Relaxed structures from a DFT study of these cases:
- an N vacancy with added 2 F near the interface of Al2O3 on GaN(0001)
- an N vacancy near the interface of Al2O3 on GaN(0001)

They can include metastable forms and reference structures, such as a clean host or a free molecule. Learned potentials proposed many of the starting structures, and made any amorphous part.

A periodic cell (Al52F2Ga75H4N74O79, net moment 1 μB), relaxed in HSE06:
286
Lattice="11.4785 0 0 -0.4415 11.47 0 -0.3313 -0.3754 23.6772" pbc="T T T"
N 7.862 5.506 0.044
N 0.796 10.094 0.044
N 8.743 2.47 0.116
N 2.526 4.01 0.062
N 10.953 4.797 0.141
N 6.542 0.181 0.232
N 0.336 1.7 0.188
N 4.753 6.273 0.185
N 6.965 8.564 0.154
N 3.91 9.367 0.198
N 1.685 7.069 0.259
N 10.04 7.847 0.295
N 9.157 10.912 0.261
Ga 5.162 1.49 0.673
Ga 2.159 2.202 0.694
Ga 7.354 3.749 0.681
Ga 4.309 4.472 0.744
Ga 2.548 10.634 0.741
Ga 8.301 0.742 0.849
Ga 10.477 3.018 0.779
Ga 1.231 5.249 0.802
Ga 9.573 6.019 0.808
Ga 6.561 6.761 0.779
Ga 3.481 7.579 0.826
Ga 0.341 8.363 0.836
Ga 5.674 9.839 0.828
Ga 10.965 11.35 0.791
Ga 8.685 9.107 0.877
N 5.184 1.456 2.659
N 2.108 2.212 2.664
N 10.497 2.985 2.724
N 7.393 3.744 2.677
N 4.305 4.496 2.704
N 1.226 5.272 2.743
N 6.534 6.799 2.734
N 2.54 10.636 2.7
N 10.947 11.39 2.732
N 8.287 0.707 2.773
N 9.606 6.028 2.752
N 3.437 7.571 2.761
N 0.349 8.34 2.77
N 8.718 9.109 2.798
N 5.652 9.867 2.759
Ga 3.43 0.95 3.334
Ga 5.637 3.228 3.332
Ga 4.767 6.276 3.349
Ga 6.507 0.199 3.361
Ga 0.35 1.711 3.356
Ga 8.722 2.498 3.373
Ga 2.549 3.983 3.353
Ga 10.935 4.763 3.383
Ga 7.84 5.511 3.371
Ga 1.67 7.053 3.389
Ga 10.046 7.816 3.381
Ga 6.956 8.58 3.406
Ga 3.872 9.372 3.355
Ga 0.791 10.13 3.384
Ga 9.175 10.897 3.396
N 6.514 0.195 5.308
N 3.421 0.949 5.293
N 0.337 1.71 5.316
N 8.73 2.485 5.329
N 5.638 3.239 5.293
N 2.538 3.989 5.312
N 10.929 4.764 5.338
N 7.849 5.53 5.325
N 4.766 6.288 5.301
N 1.66 7.052 5.346
N 10.042 7.817 5.328
N 6.961 8.596 5.349
N 3.871 9.372 5.301
N 0.775 10.127 5.326
N 9.174 10.889 5.343
Ga 5.186 1.462 5.936
Ga 4.307 4.506 5.93
Ga 3.455 7.581 5.899
Ga 0.317 8.346 5.936
Ga 2.543 10.637 5.943
Ga 11.377 -0.068 5.981
Ga 8.28 0.694 5.957
Ga 2.098 2.209 5.967
Ga 10.496 2.981 5.98
Ga 7.397 3.753 5.959
Ga 1.214 5.251 5.958
Ga 9.608 6.041 5.986
Ga 6.528 6.805 5.958
Ga 8.736 9.101 5.981
Ga 5.635 9.886 5.95
N -0.097 -0.084 7.94
N 8.277 0.684 7.91
N 5.175 1.469 7.882
N 2.086 2.208 7.934
N 10.5 2.983 7.947
N 7.393 3.763 7.912
N 4.29 4.521 7.884
N 9.61 6.048 7.949
N 6.527 6.825 7.911
N 3.45 7.587 7.852
N 0.319 8.332 7.892
N 8.754 9.096 7.938
N 5.63 9.9 7.899
N 2.533 10.626 7.888
N 1.206 5.263 7.952
Ga 1.675 7.077 8.308
Ga 3.428 0.926 8.534
Ga 8.714 2.468 8.53
Ga 5.616 3.246 8.514
Ga 4.756 6.304 8.491
Ga 6.963 8.631 8.524
Ga 3.867 9.372 8.51
Ga 6.499 0.22 8.555
Ga 0.323 1.688 8.6
Ga 2.549 3.988 8.555
Ga 10.902 4.772 8.616
Ga 7.84 5.548 8.572
Ga 10.07 7.817 8.629
Ga 0.787 10.089 8.562
Ga 9.167 10.889 8.569
F 1.819 7.319 10.227
N 4.739 6.318 10.43
N 6.46 0.275 10.508
N 3.436 0.88 10.481
N 8.679 2.458 10.461
N 5.595 3.269 10.451
N 2.588 3.921 10.528
N 7.81 5.558 10.542
N 6.941 8.682 10.462
N 3.861 9.379 10.453
N 0.806 10.042 10.503
N 9.166 10.893 10.528
N 0.304 1.654 10.61
N 10.839 4.754 10.607
N 10.069 7.811 10.597
Ga 7.362 3.741 11.05
Ga 2.138 2.101 11.108
Ga 4.342 4.558 11.113
Ga 6.499 6.878 11.08
Ga 8.701 9.126 11.13
Ga 5.612 9.966 11.093
Ga 8.24 0.691 11.188
Ga 5.122 1.535 11.183
Ga 10.378 2.907 11.171
Ga 3.606 7.65 11.152
Ga 2.537 10.592 11.153
Ga -0.543 11.281 11.186
Ga 1.117 4.777 11.316
Ga 9.528 6.07 11.333
Ga 0.098 8.564 11.597
F 2.027 6.203 12.243
H 8.228 0.614 12.73
O 6.53 7.391 12.847
O 1.974 2.063 12.944
O 7.248 3.366 12.866
O 3.921 7.63 12.943
O 5.292 10.073 12.903
O -0.212 10.209 12.861
O 4.682 1.991 12.983
O 4.731 4.808 12.955
O 8.992 8.918 12.958
O 2.519 10.726 13.035
O 10.224 2.724 13.064
O 0.779 4.363 13.077
O 8.983 6.134 13.18
O 0.132 7.618 13.234
Al 8.064 7.636 13.699
Al 0.476 2.665 13.78
Al 5.591 3.343 13.775
Al 0.872 6.03 13.817
Al 5.305 8.466 13.841
Al 8.622 2.903 13.934
Al 4.007 6.141 13.908
Al 4.068 10.928 14.017
Al 1.043 10.97 14.114
Al 10.485 9.035 14.182
O 0.196 0.819 14.342
Al 3.069 2.203 14.352
O 8.625 1.351 14.85
O 2.424 6.069 14.765
Al 9.379 5.775 14.939
O 6.936 8.619 14.872
O 5.52 0.537 15.01
O 4.173 3.483 15.028
O -0.314 5.485 15.018
O 4.297 9.47 15.021
O 5.044 6.872 15.106
O 3.115 0.559 15.156
Al 10.176 0.553 15.23
O 6.711 2.993 15.209
O 8.978 4.065 15.17
O 9.537 7.686 15.174
O 0.601 9.618 15.25
O 9.431 10.297 15.208
O 1.502 2.795 15.304
Al 7.004 1.178 15.616
O 7.52 5.974 15.714
Al 7.958 9.649 15.925
Al 6.463 7.336 16.156
Al 7.474 4.244 16.293
Al 4.513 0.836 16.535
Al 2.466 6.53 16.47
O 7.166 11.054 16.527
O 10.629 1.565 16.651
Al 4.312 3.934 16.737
Al -0.128 5.325 16.736
Al 4.1 9.195 16.699
Al 0.838 2.238 16.832
O 2.651 8.246 16.771
Al 0.921 8.885 16.875
O 0.784 6.792 16.986
O 9.705 5.891 17.077
Al 9.516 7.66 17.129
O 7.896 8.336 17.134
O 6.159 1.458 17.231
O 3.791 2.342 17.331
O 5.908 4.487 17.373
O 3.183 5.207 17.411
O 5.318 8.062 17.39
O 0.242 3.791 17.525
O 10.687 8.942 17.458
O 4.022 10.772 17.516
O 8.563 3.789 17.744
Al 9.612 2.406 17.874
Al 7.147 0.335 18.052
O 1.565 1.438 18.238
O 1.533 9.789 18.452
O 8.609 1.106 18.556
Al 9.055 5.323 18.735
Al 3.319 2.307 19.049
O 9.677 7.28 19.09
Al 5.069 7.679 19.095
Al 1.571 -0.07 19.213
Al 5.883 4.628 19.195
Al 10.288 9.329 19.155
O 5.949 10.812 19.285
O -0.605 11.05 19.306
O 10.587 2.24 19.368
Al 0.321 3.537 19.427
O 2.162 3.686 19.438
Al 2.926 5.337 19.395
O 4.646 6.006 19.409
O 8.71 10.15 19.421
Al 4.135 10.649 19.405
O 10.699 4.997 19.479
O 1.663 6.643 19.504
O 3.751 8.82 19.452
O 3.423 0.568 19.631
Al 9.891 0.529 19.655
O 4.825 3.263 19.695
O 7.529 5.18 19.702
Al 1.946 8.45 19.671
Al -0.212 6.703 19.865
Al 7.139 9.679 19.878
O 6.499 8.1 19.957
O 0.125 8.523 20.119
O 1.601 -0.305 21.138
O 6.749 2.11 21.337
O 0.514 3.633 21.322
O 3.055 5.153 21.323
O 9.328 0.675 21.375
O 4.007 10.615 21.354
O 3.403 2.278 21.534
O 5.807 4.783 21.542
O 2.051 8.644 21.491
Al 5.252 2.95 21.571
O 8.969 3.874 21.589
O 10.783 6.334 21.593
O 7.25 9.762 21.646
Al 3.177 0.444 21.683
Al 7.597 5.136 21.67
O 8.017 6.921 21.731
O 4.835 7.639 21.749
Al 2.238 3.648 21.842
O 10.031 9.278 21.752
Al 0.488 9.585 21.783
Al 8.351 2.158 21.917
Al 10.602 4.542 21.949
Al 6.634 8.076 21.902
Al 4.484 5.899 22.009
Al 3.672 8.998 22.025
Al 9.617 7.545 22.149
Al 8.772 10.505 22.115
H -0.021 1.31 22.847
H 6.244 -0.23 22.891
H 1.355 6.723 22.919
N 3.095 0.518 23.649
N 5.262 2.871 23.644
